Relaxed structures from a DFT study of interstitial Ag at the coherent twin boundary on (111) in Ge (Fd-3m)

They can include metastable forms, forms that only their symmetry keeps from distorting, and reference structures, such as a clean host or a free molecule. Many lattices were held, and may come from another functional. Learned potentials proposed many of the starting structures, and made any amorphous part.

A periodic cell with the fault and no guest (Ge), relaxed in r2SCAN:
{"group": "P6_3/mmc", "cell": {"a": 4.016, "c": 32.812}, "sites": [["Ge", "4e", 0, 0, 0.1123], ["Ge", "4e", 0, 0, 0.1872], ["Ge", "4f", "1/3", "2/3", 0.2122], ["Ge", "4f", "1/3", "2/3", 0.5125], ["Ge", "4f", "1/3", "2/3", 0.5874]]}

A periodic cell with the fault and a point defect at one site (1 Ag and 240 Ge atoms, charge +1), relaxed in r2SCAN:
241
Lattice="12.0491 -6.9566 0 0 13.9131 0 0 0 32.8123" pbc="T T T"
Ge 12.047 -6.953 2.431
Ge 6.031 -3.479 2.431
Ge 10.038 -3.471 2.432
Ge 4.02 0.003 2.428
Ge 8.041 0.003 2.431
Ge 2.009 3.487 2.431
Ge 6.031 3.487 2.431
Ge 10.051 3.486 2.432
Ge 0.003 6.96 2.437
Ge 4.02 6.953 2.432
Ge 8.036 6.96 2.437
Ge 2.008 10.434 2.431
Ge 2.01 -1.157 3.234
Ge 6.031 -1.157 3.233
Ge 0 2.325 3.239
Ge 4.02 2.325 3.233
Ge 8.042 2.325 3.239
Ge 4.02 9.274 3.239
Ge 8.037 -4.635 3.256
Ge 10.046 -1.155 3.256
Ge 2.011 5.802 3.256
Ge 6.03 5.802 3.256
Ge 10.044 5.802 3.256
Ge 0.004 9.278 3.256
Ge 8.03 -4.634 5.712
Ge 11.991 -4.6 5.692
Ge 6.049 -1.169 5.688
Ge 10.04 -1.153 5.712
Ge 4.019 2.346 5.687
Ge 8.097 2.357 5.692
Ge 2.01 5.794 5.712
Ge 6.029 5.795 5.712
Ge 10.048 5.804 5.712
Ge 4.019 9.208 5.692
Ge 0.009 9.28 5.712
Ge 1.991 12.745 5.689
Ge 8.045 -2.32 6.546
Ge 12.048 -2.3 6.547
Ge 1.95 1.199 6.502
Ge 6.091 1.199 6.501
Ge 10.062 1.159 6.547
Ge 4.02 4.65 6.546
Ge 12.046 4.637 6.546
Ge 8.042 4.657 6.547
Ge 2.001 8.106 6.547
Ge 6.039 8.106 6.547
Ge 10.028 8.116 6.547
Ge 4.021 11.526 6.501
Ag 4.023 0.004 7.786
Ge 8.045 -2.32 9.025
Ge 10.062 1.159 9.025
Ge 4.021 4.65 9.025
Ge 12.046 4.637 9.025
Ge -0.001 4.656 9.025
Ge 8.042 4.657 9.025
Ge 2.001 8.106 9.025
Ge 6.04 8.107 9.025
Ge 10.028 8.116 9.025
Ge 1.951 1.198 9.071
Ge 6.091 1.199 9.072
Ge 4.021 11.526 9.071
Ge 8.031 -4.634 9.86
Ge 11.992 -4.6 9.88
Ge 6.049 -1.169 9.884
Ge 10.041 -1.153 9.86
Ge 4.019 2.346 9.884
Ge 8.097 2.357 9.88
Ge 2.01 5.794 9.86
Ge 6.03 5.795 9.86
Ge 10.048 5.803 9.86
Ge 4.019 9.207 9.88
Ge 0.009 9.28 9.86
Ge 1.991 12.744 9.884
Ge 8.038 -4.636 12.315
Ge 2.01 -1.157 12.338
Ge 6.031 -1.158 12.339
Ge 10.047 -1.156 12.316
Ge 0 2.324 12.333
Ge 4.021 2.324 12.339
Ge 8.042 2.325 12.333
Ge 2.012 5.801 12.315
Ge 6.03 5.801 12.315
Ge 10.044 5.801 12.315
Ge 0.005 9.277 12.315
Ge 4.021 9.273 12.333
Ge 12.047 -6.954 13.14
Ge 6.032 -3.481 13.141
Ge 10.039 -3.472 13.139
Ge 4.02 0.002 13.143
Ge 8.042 0.002 13.14
Ge 2.01 3.486 13.14
Ge 6.031 3.486 13.141
Ge 10.052 3.485 13.14
Ge 0.004 6.959 13.134
Ge 4.02 6.952 13.14
Ge 8.037 6.959 13.134
Ge 2.009 10.433 13.14
Ge 6.029 -3.477 15.597
Ge 10.043 -3.474 15.596
Ge 0.003 0.004 15.597
Ge 4.021 0.003 15.599
Ge 8.039 0.005 15.597
Ge 2.011 3.483 15.597
Ge 6.031 3.483 15.597
Ge 10.048 3.483 15.596
Ge 0.005 6.96 15.592
Ge 4.021 6.957 15.596
Ge 8.038 6.96 15.592
Ge 2.013 10.436 15.597
Ge 10.043 -5.793 16.411
Ge 4.02 -2.317 16.411
Ge 8.035 -2.315 16.412
Ge 2.011 1.163 16.411
Ge 6.03 1.163 16.411
Ge 10.047 1.163 16.411
Ge 0.002 4.642 16.41
Ge 4.02 4.639 16.412
Ge 8.039 4.642 16.411
Ge 2.012 8.117 16.411
Ge 6.029 8.116 16.41
Ge 0.005 11.598 16.412
Ge 10.044 -5.793 18.867
Ge 4.021 -2.316 18.867
Ge 8.037 -2.315 18.868
Ge 2.012 1.163 18.867
Ge 6.03 1.163 18.867
Ge 10.046 1.163 18.867
Ge 0.004 4.642 18.867
Ge 4.021 4.641 18.868
Ge 8.038 4.642 18.867
Ge 2.013 8.119 18.867
Ge 6.029 8.118 18.867
Ge 0.005 11.598 18.868
Ge 8.036 -4.635 19.682
Ge 2.012 -1.156 19.681
Ge 6.028 -1.156 19.681
Ge 10.044 -1.156 19.682
Ge 0.003 2.322 19.681
Ge 4.02 2.322 19.681
Ge 8.037 2.322 19.681
Ge 2.012 5.8 19.682
Ge 6.029 5.8 19.681
Ge 10.045 5.801 19.682
Ge 0.004 9.279 19.682
Ge 4.02 9.278 19.681
Ge 8.038 -4.633 22.135
Ge 2.013 -1.155 22.135
Ge 6.029 -1.155 22.135
Ge 10.046 -1.155 22.135
Ge 0.005 2.324 22.135
Ge 4.021 2.323 22.135
Ge 8.038 2.323 22.134
Ge 2.013 5.801 22.135
Ge 6.03 5.801 22.135
Ge 10.046 5.802 22.135
Ge 0.005 9.28 22.135
Ge 4.021 9.279 22.134
Ge 6.028 -3.474 22.952
Ge 10.045 -3.474 22.953
Ge 0.004 0.004 22.953
Ge 4.02 0.004 22.953
Ge 8.037 0.004 22.953
Ge 2.012 3.482 22.953
Ge 6.029 3.482 22.952
Ge 10.045 3.482 22.953
Ge 0.004 6.961 22.953
Ge 4.02 6.96 22.953
Ge 8.037 6.96 22.953
Ge 2.013 10.439 22.953
Ge 6.027 -3.475 25.429
Ge 10.044 -3.475 25.43
Ge 0.003 0.004 25.43
Ge 4.02 0.004 25.43
Ge 8.036 0.004 25.43
Ge 2.011 3.482 25.43
Ge 6.028 3.482 25.429
Ge 10.044 3.482 25.43
Ge 0.003 6.96 25.43
Ge 4.02 6.96 25.43
Ge 8.036 6.96 25.43
Ge 2.012 10.438 25.43
Ge 8.036 -4.634 26.248
Ge 2.012 -1.155 26.248
Ge 6.028 -1.155 26.248
Ge 10.045 -1.155 26.248
Ge 0.004 2.323 26.248
Ge 4.02 2.323 26.248
Ge 8.037 2.323 26.248
Ge 2.012 5.801 26.248
Ge 6.029 5.801 26.248
Ge 10.045 5.801 26.248
Ge 0.004 9.28 26.248
Ge 4.02 9.279 26.248
Ge 8.035 -4.634 28.702
Ge 2.011 -1.155 28.702
Ge 6.027 -1.155 28.702
Ge 10.043 -1.155 28.702
Ge 0.002 2.323 28.702
Ge 4.019 2.322 28.702
Ge 8.036 2.323 28.702
Ge 2.011 5.801 28.702
Ge 6.028 5.8 28.702
Ge 10.044 5.801 28.702
Ge 0.004 9.279 28.701
Ge 4.019 9.278 28.702
Ge 10.043 -5.792 29.516
Ge 4.02 -2.315 29.516
Ge 8.036 -2.314 29.515
Ge 2.011 1.164 29.516
Ge 6.029 1.164 29.516
Ge 10.045 1.164 29.516
Ge 0.003 4.643 29.516
Ge 4.02 4.641 29.515
Ge 8.037 4.642 29.516
Ge 2.012 8.119 29.516
Ge 6.028 8.119 29.516
Ge 0.004 11.599 29.515
Ge 10.042 -5.792 31.973
Ge 4.019 -2.316 31.972
Ge 8.034 -2.314 31.972
Ge 2.01 1.164 31.973
Ge 6.029 1.164 31.973
Ge 10.046 1.164 31.973
Ge 0.001 4.643 31.973
Ge 4.019 4.64 31.972
Ge 8.038 4.643 31.973
Ge 2.011 8.118 31.973
Ge 6.028 8.117 31.973
Ge 0.004 11.599 31.972
Ge 6.028 -3.476 32.787
Ge 10.042 -3.473 32.787
Ge 0.002 0.005 32.787
Ge 4.02 0.004 32.784
Ge 8.039 0.005 32.786
Ge 2.01 3.484 32.787
Ge 6.03 3.484 32.786
Ge 10.047 3.484 32.787
Ge 0.004 6.961 32.791
Ge 4.02 6.958 32.787
Ge 8.037 6.961 32.792
Ge 2.012 10.437 32.787

A periodic cell with the fault and a point defect at one site (1 Ag and 240 Ge atoms, charge +1), relaxed in r2SCAN:
241
Lattice="12.0491 -6.9566 0 0 13.9131 0 0 0 32.8123" pbc="T T T"
Ag 2.011 1.16 1.617
Ge 10.023 -3.468 2.444
Ge 8.058 0.007 2.445
Ge 12.033 0.019 2.445
Ge 6.043 3.49 2.444
Ge 10.034 3.455 2.445
Ge 4.035 6.976 2.445
Ge 8.01 6.963 2.445
Ge 2.008 10.415 2.444
Ge 6.032 10.412 2.445
Ge 4.131 -0.065 2.501
Ge 2.009 3.611 2.5
Ge 11.938 6.893 2.5
Ge 12.014 -4.613 3.309
Ge 6.123 -1.214 3.318
Ge 10.05 -1.158 3.283
Ge 4.055 2.342 3.309
Ge 8.031 2.314 3.283
Ge 12.046 2.326 3.283
Ge 9.949 5.744 3.318
Ge 6.019 5.799 3.283
Ge 2.01 5.91 3.318
Ge 4.021 9.283 3.283
Ge 8.037 9.269 3.283
Ge 2.011 12.712 3.309
Ge 10.041 -1.158 5.739
Ge 8.034 2.318 5.738
Ge 12.047 2.318 5.739
Ge 6.024 5.799 5.739
Ge 4.018 9.275 5.739
Ge 8.031 9.274 5.739
Ge 12.048 -4.637 5.761
Ge 2.008 -1.16 5.761
Ge 6.033 -1.164 5.767
Ge 4.018 2.32 5.761
Ge 2.008 5.808 5.766
Ge 10.033 5.792 5.766
Ge 8.044 -2.324 6.573
Ge 12.046 -2.313 6.568
Ge 2.009 1.161 6.569
Ge 6.031 1.161 6.569
Ge 10.042 1.16 6.563
Ge 4.021 4.644 6.569
Ge 8.023 4.632 6.572
Ge 12.048 4.633 6.569
Ge 2.009 8.129 6.573
Ge 6.025 8.117 6.563
Ge 10.036 8.117 6.569
Ge 4.019 11.59 6.568
Ge 4.019 -2.32 9.046
Ge 8.038 -2.322 9.049
Ge 2.008 1.16 9.047
Ge 6.027 1.158 9.046
Ge 10.041 1.159 9.041
Ge 0.001 4.64 9.046
Ge 4.017 4.64 9.046
Ge 8.029 4.635 9.048
Ge 12.048 4.637 9.046
Ge 2.009 8.122 9.049
Ge 6.025 8.116 9.041
Ge 10.039 8.115 9.046
Ge 12.047 -4.637 9.862
Ge 6.027 -1.161 9.863
Ge 10.042 -1.158 9.865
Ge 4.017 2.319 9.862
Ge 8.033 2.317 9.865
Ge 12.046 2.319 9.865
Ge 2.008 5.8 9.863
Ge 6.023 5.799 9.865
Ge 10.038 5.795 9.863
Ge 4.018 9.275 9.865
Ge 8.031 9.273 9.865
Ge 2.008 12.752 9.862
Ge 8.033 -4.638 12.319
Ge 2.009 -1.16 12.316
Ge 6.026 -1.16 12.317
Ge 10.042 -1.159 12.318
Ge 0.001 2.319 12.316
Ge 4.017 2.319 12.316
Ge 8.034 2.318 12.318
Ge 2.009 5.798 12.317
Ge 6.025 5.798 12.318
Ge 10.041 5.797 12.317
Ge 0 9.275 12.318
Ge 4.018 9.276 12.319
Ge 6.025 -3.478 13.132
Ge 10.041 -3.479 13.13
Ge 0 0 13.13
Ge 4.017 -0.001 13.129
Ge 8.033 -0.001 13.132
Ge 2.008 3.478 13.129
Ge 6.025 3.478 13.13
Ge 10.041 3.478 13.132
Ge 0.001 6.956 13.132
Ge 4.016 6.956 13.132
Ge 8.033 6.956 13.132
Ge 2.008 10.434 13.13
Ge 6.025 -3.478 15.588
Ge 10.042 -3.479 15.587
Ge 0.001 0 15.586
Ge 4.017 -0.001 15.586
Ge 8.033 -0.001 15.588
Ge 2.009 3.478 15.586
Ge 6.025 3.478 15.587
Ge 10.042 3.478 15.588
Ge 0.001 6.956 15.588
Ge 4.017 6.956 15.587
Ge 8.034 6.956 15.588
Ge 2.009 10.434 15.587
Ge 10.041 -5.798 16.401
Ge 4.016 -2.32 16.401
Ge 8.033 -2.32 16.402
Ge 2.008 1.159 16.401
Ge 6.024 1.159 16.401
Ge 10.041 1.159 16.4
Ge 0 4.636 16.401
Ge 4.016 4.637 16.401
Ge 8.033 4.637 16.402
Ge 2.008 8.115 16.402
Ge 6.025 8.115 16.401
Ge 0 11.594 16.401
Ge 10.041 -5.798 18.858
Ge 4.017 -2.32 18.858
Ge 8.033 -2.32 18.858
Ge 2.009 1.159 18.857
Ge 6.025 1.159 18.858
Ge 10.041 1.159 18.856
Ge 0 4.637 18.858
Ge 4.017 4.637 18.858
Ge 8.033 4.637 18.858
Ge 2.009 8.115 18.858
Ge 6.025 8.115 18.856
Ge 0.001 11.593 18.858
Ge 2.008 -1.16 19.672
Ge 6.024 -1.161 19.671
Ge 10.041 -1.16 19.671
Ge 0 2.318 19.672
Ge 4.016 2.318 19.672
Ge 8.033 2.317 19.671
Ge 2.008 5.796 19.671
Ge 6.024 5.797 19.671
Ge 10.041 5.796 19.671
Ge -0.001 9.274 19.67
Ge 4.017 9.274 19.67
Ge 8.032 9.274 19.671
Ge 8.032 -4.639 22.124
Ge 2.009 -1.161 22.126
Ge 6.026 -1.16 22.125
Ge 10.041 -1.159 22.124
Ge 0 2.319 22.126
Ge 4.018 2.319 22.126
Ge 8.035 2.318 22.124
Ge 2.009 5.797 22.125
Ge 6.026 5.798 22.124
Ge 10.041 5.796 22.125
Ge 0 9.274 22.124
Ge 4.018 9.274 22.124
Ge 6.024 -3.479 22.944
Ge 10.039 -3.478 22.939
Ge 4.017 -0.001 22.943
Ge 8.032 -0.001 22.944
Ge 2.008 3.478 22.943
Ge 6.027 3.479 22.939
Ge 10.042 3.477 22.944
Ge 0 6.955 22.943
Ge 4.017 6.955 22.944
Ge 8.033 6.956 22.944
Ge 2.008 10.431 22.939
Ge 0 13.912 22.943
Ge 10.035 -3.475 25.414
Ge 4.018 -0.002 25.42
Ge 8.032 0 25.421
Ge 2.008 3.48 25.42
Ge 6.031 3.481 25.415
Ge 10.042 3.477 25.421
Ge -0.001 6.954 25.421
Ge 4.017 6.955 25.421
Ge 8.033 6.957 25.421
Ge 12.047 6.955 25.42
Ge 2.008 10.426 25.414
Ge 6.023 10.434 25.421
Ge 8.032 -4.637 26.24
Ge 12.044 -4.634 26.227
Ge 6.026 -1.16 26.241
Ge 10.04 -1.159 26.24
Ge 4.024 2.322 26.227
Ge 8.036 2.319 26.24
Ge 2.009 5.798 26.241
Ge 6.027 5.798 26.24
Ge 10.041 5.796 26.241
Ge 0.001 9.273 26.24
Ge 4.017 9.273 26.24
Ge 2.009 12.745 26.227
Ge 8.029 -4.636 28.694
Ge 12.025 -4.624 28.679
Ge 6.027 -1.161 28.696
Ge 10.037 -1.157 28.694
Ge 4.041 2.333 28.679
Ge 8.037 2.321 28.694
Ge 2.008 5.799 28.696
Ge 6.029 5.8 28.694
Ge 10.039 5.795 28.696
Ge 0 9.27 28.694
Ge 4.016 9.27 28.694
Ge 2.008 12.725 28.679
Ge 2.009 1.16 29.393
Ge 8.034 -2.319 29.516
Ge 12.047 -2.311 29.512
Ge 6.033 1.158 29.512
Ge 10.042 1.159 29.516
Ge 4.02 4.646 29.512
Ge 8.033 4.638 29.516
Ge 12.044 4.631 29.512
Ge 2.009 8.117 29.516
Ge 6.025 8.116 29.516
Ge 10.034 8.114 29.511
Ge 4.022 11.588 29.512
Ge 2.009 1.161 31.833
Ge 10.02 -5.785 31.969
Ge 8.03 -2.317 31.974
Ge 12.028 -2.305 31.969
Ge 6.047 1.172 31.97
Ge 10.041 1.16 31.975
Ge 8.037 4.64 31.974
Ge 4.038 4.651 31.969
Ge 2.009 8.113 31.974
Ge 6.025 8.116 31.975
Ge 0 11.57 31.969
Ge 4.017 11.57 31.97
Ge 6.031 -3.482 32.799
Ge 10.035 -3.473 32.8
Ge 4.058 -0.022 32.77
Ge 8.04 -0.002 32.799
Ge 2.009 3.526 32.77
Ge 6.033 3.484 32.8
Ge 10.037 3.474 32.798
Ge 12.011 6.935 32.769
Ge 0 6.965 32.798
Ge 4.018 6.965 32.799
Ge 8.028 6.955 32.798
Ge 2.009 10.428 32.8

A periodic cell with the fault and a point defect at one site (1 Ag and 240 Ge atoms, charge +1), relaxed in r2SCAN:
241
Lattice="12.0491 -6.9566 0 0 13.9131 0 0 0 32.8123" pbc="T T T"
Ge 6.042 -3.489 -0.001
Ge 10.032 -3.456 -0.003
Ge 8.055 -0.006 -0.003
Ge 2.007 3.499 -0.001
Ge 6.031 3.502 -0.003
Ge 10.021 3.467 -0.001
Ge 4.031 6.938 -0.003
Ge 8.006 6.95 -0.003
Ag 2.006 -1.159 0.812
Ge 10.033 -3.474 2.456
Ge 4.055 0.023 2.484
Ge 8.037 0.002 2.456
Ge 12.046 -0.008 2.455
Ge 2.007 3.486 2.455
Ge 6.029 3.482 2.456
Ge 10.032 3.473 2.455
Ge 4.015 6.949 2.456
Ge 8.024 6.959 2.456
Ge 12.007 6.98 2.483
Ge 2.007 10.388 2.484
Ge 6.03 10.43 2.455
Ge 8.035 -4.64 3.28
Ge 12.048 -4.613 3.284
Ge 6.045 -1.171 3.285
Ge 10.04 -1.159 3.278
Ge 4.016 2.343 3.285
Ge 8.029 2.317 3.28
Ge 12.027 2.306 3.284
Ge 2.007 5.801 3.28
Ge 6.024 5.797 3.278
Ge 10.018 5.785 3.284
Ge 4.037 9.262 3.285
Ge 2.007 -1.159 3.414
Ge 12.042 -4.632 5.739
Ge 6.031 -1.158 5.74
Ge 10.039 -1.16 5.734
Ge 4.02 2.325 5.739
Ge 8.031 2.319 5.736
Ge 12.045 2.311 5.739
Ge 2.006 5.796 5.736
Ge 6.023 5.797 5.734
Ge 10.031 5.798 5.739
Ge 4.017 9.267 5.739
Ge 8.03 9.275 5.736
Ge 2.006 12.753 5.852
Ge 10.038 -5.796 6.558
Ge 4.039 -2.333 6.576
Ge 8.036 -2.32 6.561
Ge 12.047 -2.314 6.561
Ge 2.007 1.187 6.575
Ge 6.026 1.161 6.559
Ge 10.036 1.157 6.561
Ge 4.016 4.642 6.561
Ge 8.027 4.636 6.561
Ge 12.024 4.624 6.575
Ge 2.007 8.114 6.559
Ge 6.027 8.113 6.561
Ge 10.04 -5.797 9.037
Ge 8.034 -2.32 9.038
Ge 6.023 1.159 9.038
Ge 10.038 1.158 9.038
Ge -0.001 4.64 9.038
Ge 4.016 4.64 9.038
Ge 8.03 4.637 9.038
Ge 2.007 8.116 9.037
Ge 6.026 8.115 9.038
Ge 4.022 -2.323 9.051
Ge 2.007 1.167 9.051
Ge 12.042 4.634 9.051
Ge 8.032 -4.639 9.857
Ge 12.044 -4.634 9.86
Ge 6.028 -1.158 9.861
Ge 10.039 -1.16 9.858
Ge 4.018 2.322 9.861
Ge 8.03 2.318 9.857
Ge 12.046 2.314 9.86
Ge 2.007 5.797 9.857
Ge 6.023 5.797 9.858
Ge 10.034 5.798 9.86
Ge 4.016 9.27 9.861
Ge 2.006 12.753 9.856
Ge 8.032 -4.638 12.312
Ge 12.047 -4.636 12.313
Ge 2.008 -1.159 12.311
Ge 6.026 -1.158 12.314
Ge 10.04 -1.159 12.312
Ge 4.017 2.32 12.314
Ge 8.032 2.319 12.312
Ge 2.008 5.798 12.312
Ge 6.024 5.797 12.312
Ge 10.039 5.798 12.313
Ge -0.001 9.274 12.314
Ge 4.016 9.274 12.314
Ge 12.047 -6.956 13.125
Ge 6.024 -3.479 13.125
Ge 10.038 -3.478 13.127
Ge 4.015 0 13.125
Ge 8.033 0 13.127
Ge 12.048 -0.002 13.127
Ge 2.007 3.478 13.125
Ge 6.024 3.479 13.127
Ge 10.039 3.478 13.125
Ge 4.015 6.955 13.127
Ge 8.03 6.957 13.127
Ge 2.007 10.434 13.125
Ge 6.024 -3.478 15.582
Ge 10.039 -3.478 15.583
Ge -0.001 0 15.581
Ge 4.015 0 15.582
Ge 8.032 0 15.583
Ge 2.007 3.478 15.582
Ge 6.024 3.478 15.583
Ge 10.04 3.478 15.582
Ge -0.001 6.956 15.583
Ge 4.016 6.956 15.583
Ge 8.031 6.957 15.583
Ge 2.007 10.435 15.582
Ge 8.031 -2.319 16.397
Ge 12.047 -2.32 16.397
Ge 2.006 1.159 16.396
Ge 6.023 1.159 16.396
Ge 10.04 1.159 16.397
Ge 4.015 4.637 16.397
Ge 8.031 4.637 16.397
Ge 12.047 4.637 16.396
Ge 2.007 8.115 16.396
Ge 6.023 8.115 16.397
Ge 10.039 8.116 16.396
Ge 4.015 11.594 16.397
Ge 8.031 -2.32 18.853
Ge 12.047 -2.32 18.853
Ge 2.006 1.158 18.853
Ge 6.023 1.158 18.852
Ge 10.039 1.159 18.853
Ge 4.014 4.636 18.853
Ge 8.031 4.637 18.853
Ge 12.047 4.637 18.853
Ge 2.006 8.115 18.852
Ge 6.022 8.115 18.853
Ge 10.039 8.115 18.852
Ge 4.015 11.593 18.853
Ge 12.046 -4.639 19.666
Ge 6.022 -1.161 19.667
Ge 10.038 -1.161 19.666
Ge 4.014 2.317 19.666
Ge 8.03 2.317 19.666
Ge 12.047 2.317 19.666
Ge 2.006 5.796 19.667
Ge 6.022 5.795 19.666
Ge 10.038 5.796 19.666
Ge 4.013 9.274 19.667
Ge 8.03 9.274 19.666
Ge 2.006 12.752 19.667
Ge 12.047 -4.639 22.12
Ge 6.023 -1.16 22.12
Ge 10.039 -1.16 22.119
Ge 4.016 2.317 22.12
Ge 8.031 2.318 22.12
Ge 2.006 5.796 22.12
Ge 6.023 5.796 22.119
Ge 10.039 5.797 22.12
Ge -0.001 9.274 22.12
Ge 4.014 9.273 22.12
Ge 8.031 9.275 22.12
Ge 2.007 12.752 22.121
Ge 10.038 -3.479 22.938
Ge 4.014 -0.002 22.939
Ge 8.031 -0.001 22.938
Ge 12.046 -0.003 22.938
Ge 2.006 3.475 22.936
Ge 6.023 3.477 22.938
Ge 10.039 3.477 22.936
Ge 4.014 6.954 22.938
Ge 8.029 6.955 22.938
Ge 12.046 6.955 22.939
Ge 2.006 10.433 22.939
Ge 6.021 10.434 22.936
Ge 10.036 -3.479 25.415
Ge 4.015 -0.001 25.416
Ge 8.032 -0.001 25.415
Ge 12.046 -0.004 25.415
Ge 2.005 3.473 25.412
Ge 6.024 3.478 25.415
Ge 10.041 3.478 25.412
Ge 4.014 6.952 25.415
Ge 8.028 6.956 25.415
Ge 12.045 6.955 25.416
Ge 2.005 10.431 25.416
Ge 6.019 10.434 25.412
Ge 12.045 -4.638 26.232
Ge 6.025 -1.16 26.232
Ge 10.039 -1.161 26.237
Ge 4.016 2.319 26.232
Ge 8.035 2.32 26.229
Ge 12.047 2.315 26.232
Ge 2.006 5.791 26.23
Ge 6.023 5.796 26.237
Ge 10.037 5.797 26.232
Ge 4.014 9.271 26.233
Ge 8.026 9.276 26.23
Ge 2.006 12.752 26.231
Ge 12.044 -4.634 28.686
Ge 6.027 -1.163 28.686
Ge 10.038 -1.162 28.692
Ge 4.015 2.323 28.686
Ge 8.04 2.323 28.682
Ge 12.042 2.312 28.686
Ge 2.005 5.783 28.682
Ge 6.021 5.795 28.692
Ge 10.032 5.794 28.686
Ge 4.017 9.269 28.687
Ge 8.019 9.279 28.682
Ge 2.005 12.752 28.686
Ge 8.032 -2.32 29.512
Ge 12.045 -2.32 29.512
Ge 2.006 1.159 29.49
Ge 6.031 1.163 29.483
Ge 10.038 1.156 29.512
Ge 4.015 4.637 29.512
Ge 8.029 4.637 29.512
Ge 12.045 4.635 29.49
Ge 2.006 8.105 29.483
Ge 6.022 8.113 29.512
Ge 10.03 8.119 29.483
Ge 4.015 11.592 29.49
Ge 2.006 1.203 31.945
Ge 6.118 1.214 31.935
Ge 12.01 4.615 31.945
Ge 2.005 8.003 31.935
Ge 9.941 8.17 31.935
Ge 4.052 11.571 31.945
Ge 8.028 -2.313 31.971
Ge 12.043 -2.327 31.97
Ge 10.046 1.158 31.97
Ge 4.019 4.631 31.971
Ge 8.034 4.643 31.97
Ge 6.014 8.114 31.971
Ge 11.932 -6.89 32.755
Ge 12.03 -0.02 32.809
Ge 4.129 0.065 32.755
Ge 2.007 10.301 32.756
